Relaxed structures: PdAuSb2

In PdAuSb2 at 2 GPa, every Sb atom was replaced by P, Sn or Bi. Each began in the structure of PdAuSb2, and the atoms and the lattice relaxed at 2 GPa within its symmetry.

PdAuSb2 (P-3m1), at 2 GPa, relaxed in LDA (GPAW):
{"group": "P-3m1", "cell": {"a": 4.194, "c": 5.467}, "sites": [["Au", "1b", 0, 0, 0.5], ["Pd", "1a", 0, 0, 0], ["Sb", "2d", "1/3", "2/3", 0.2261]]}

PdAuSb2 (P-3m1), at 2 GPa, relaxed in OFR2 (VASP):
{"group": "P-3m1", "cell": {"a": 4.232, "c": 5.51}, "sites": [["Au", "1b", 0, 0, 0.5], ["Pd", "1a", 0, 0, 0], ["Sb", "2d", "1/3", "2/3", 0.2256]]}

PdAuSb2 (P-3m1), at 2 GPa, relaxed in r2SCAN+rVV10 (VASP):
{"group": "P-3m1", "cell": {"a": 4.244, "c": 5.531}, "sites": [["Au", "1b", 0, 0, 0.5], ["Pd", "1a", 0, 0, 0], ["Sb", "2d", "1/3", "2/3", 0.2249]]}

PdAuSb2 (P-3m1), at 2 GPa, relaxed in HSE06 (VASP):
{"group": "P-3m1", "cell": {"a": 4.242, "c": 5.538}, "sites": [["Au", "1b", 0, 0, 0.5], ["Pd", "1a", 0, 0, 0], ["Sb", "2d", "1/3", "2/3", 0.2199]]}

PdAuSb2 (P-3m1), at 2 GPa, relaxed in WC (SIESTA):
{"group": "P-3m1", "cell": {"a": 4.279, "c": 5.503}, "sites": [["Au", "1b", 0, 0, 0.5], ["Pd", "1a", 0, 0, 0], ["Sb", "2d", "1/3", "2/3", 0.2245]]}

PdAuP2 (P-3m1), at 2 GPa, relaxed in r2SCAN (VASP):
{"group": "P-3m1", "cell": {"a": 3.75, "c": 5.493}, "sites": [["Au", "1b", 0, 0, 0.5], ["P", "2d", "1/3", "2/3", 0.2228], ["Pd", "1a", 0, 0, 0]]}

PdAuP2 (P-3m1), at 2 GPa, relaxed in PBEsol (VASP):
{"group": "P-3m1", "cell": {"a": 3.729, "c": 5.426}, "sites": [["Au", "1b", 0, 0, 0.5], ["P", "2d", "1/3", "2/3", 0.2229], ["Pd", "1a", 0, 0, 0]]}

PdAuP2 (P-3m1), at 2 GPa, relaxed in LDA (GPAW):
{"group": "P-3m1", "cell": {"a": 3.717, "c": 5.404}, "sites": [["Au", "1b", 0, 0, 0.5], ["P", "2d", "1/3", "2/3", 0.2203], ["Pd", "1a", 0, 0, 0]]}

PdAuP2 (P-3m1), at 2 GPa, relaxed in OFR2 (VASP):
{"group": "P-3m1", "cell": {"a": 3.741, "c": 5.465}, "sites": [["Au", "1b", 0, 0, 0.5], ["P", "2d", "1/3", "2/3", 0.2235], ["Pd", "1a", 0, 0, 0]]}

PdAuP2 (P-3m1), at 2 GPa, relaxed in r2SCAN+rVV10 (VASP):
{"group": "P-3m1", "cell": {"a": 3.737, "c": 5.482}, "sites": [["Au", "1b", 0, 0, 0.5], ["P", "2d", "1/3", "2/3", 0.2239], ["Pd", "1a", 0, 0, 0]]}

PdAuP2 (P-3m1), at 2 GPa, relaxed in HSE06 (VASP):
{"group": "P-3m1", "cell": {"a": 3.747, "c": 5.462}, "sites": [["Au", "1b", 0, 0, 0.5], ["P", "2d", "1/3", "2/3", 0.2124], ["Pd", "1a", 0, 0, 0]]}

PdAuSn2 (P-3m1), at 2 GPa, relaxed in r2SCAN (VASP):
{"group": "P-3m1", "cell": {"a": 4.159, "c": 5.6}, "sites": [["Au", "1b", 0, 0, 0.5], ["Pd", "1a", 0, 0, 0], ["Sn", "2d", "1/3", "2/3", 0.2351]]}

PdAuSn2 (P-3m1), at 2 GPa, relaxed in PBEsol (VASP):
{"group": "P-3m1", "cell": {"a": 4.138, "c": 5.543}, "sites": [["Au", "1b", 0, 0, 0.5], ["Pd", "1a", 0, 0, 0], ["Sn", "2d", "1/3", "2/3", 0.235]]}

PdAuSn2 (P-3m1), at 2 GPa, relaxed in LDA (GPAW):
{"group": "P-3m1", "cell": {"a": 4.093, "c": 5.519}, "sites": [["Au", "1b", 0, 0, 0.5], ["Pd", "1a", 0, 0, 0], ["Sn", "2d", "1/3", "2/3", 0.2346]]}

PdAuSn2 (P-3m1), at 2 GPa, relaxed in OFR2 (VASP):
{"group": "P-3m1", "cell": {"a": 4.135, "c": 5.561}, "sites": [["Au", "1b", 0, 0, 0.5], ["Pd", "1a", 0, 0, 0], ["Sn", "2d", "1/3", "2/3", 0.2353]]}

PdAuSn2 (P-3m1), at 2 GPa, relaxed in r2SCAN+rVV10 (VASP):
{"group": "P-3m1", "cell": {"a": 4.14, "c": 5.584}, "sites": [["Au", "1b", 0, 0, 0.5], ["Pd", "1a", 0, 0, 0], ["Sn", "2d", "1/3", "2/3", 0.2355]]}

PdAuSn2 (P-3m1), at 2 GPa, relaxed in HSE06 (VASP):
{"group": "P-3m1", "cell": {"a": 4.125, "c": 5.667}, "sites": [["Au", "1b", 0, 0, 0.5], ["Pd", "1a", 0, 0, 0], ["Sn", "2d", "1/3", "2/3", 0.2346]]}

PdAuBi2 (P-3m1), at 2 GPa, relaxed in r2SCAN (VASP):
{"group": "P-3m1", "cell": {"a": 4.419, "c": 5.609}, "sites": [["Au", "1b", 0, 0, 0.5], ["Bi", "2d", "1/3", "2/3", 0.2274], ["Pd", "1a", 0, 0, 0]]}

PdAuBi2 (P-3m1), at 2 GPa, relaxed in PBEsol (VASP):
{"group": "P-3m1", "cell": {"a": 4.389, "c": 5.54}, "sites": [["Au", "1b", 0, 0, 0.5], ["Bi", "2d", "1/3", "2/3", 0.2294], ["Pd", "1a", 0, 0, 0]]}

PdAuBi2 (P-3m1), at 2 GPa, relaxed in LDA (GPAW):
{"group": "P-3m1", "cell": {"a": 4.346, "c": 5.513}, "sites": [["Au", "1b", 0, 0, 0.5], ["Bi", "2d", "1/3", "2/3", 0.2293], ["Pd", "1a", 0, 0, 0]]}

PdAuBi2 (P-3m1), at 2 GPa, relaxed in OFR2 (VASP):
{"group": "P-3m1", "cell": {"a": 4.386, "c": 5.56}, "sites": [["Au", "1b", 0, 0, 0.5], ["Bi", "2d", "1/3", "2/3", 0.2286], ["Pd", "1a", 0, 0, 0]]}

PdAuBi2 (P-3m1), at 2 GPa, relaxed in r2SCAN+rVV10 (VASP):
{"group": "P-3m1", "cell": {"a": 4.4, "c": 5.586}, "sites": [["Au", "1b", 0, 0, 0.5], ["Bi", "2d", "1/3", "2/3", 0.2284], ["Pd", "1a", 0, 0, 0]]}

PdAuBi2 (P-3m1), at 2 GPa, relaxed in HSE06 (VASP):
{"group": "P-3m1", "cell": {"a": 4.406, "c": 5.6}, "sites": [["Au", "1b", 0, 0, 0.5], ["Bi", "2d", "1/3", "2/3", 0.2261], ["Pd", "1a", 0, 0, 0]]}

PdAuBi2 (P-3m1), at 2 GPa, relaxed in WC (SIESTA):
{"group": "P-3m1", "cell": {"a": 4.438, "c": 5.541}, "sites": [["Au", "1b", 0, 0, 0.5], ["Bi", "2d", "1/3", "2/3", 0.2283], ["Pd", "1a", 0, 0, 0]]}
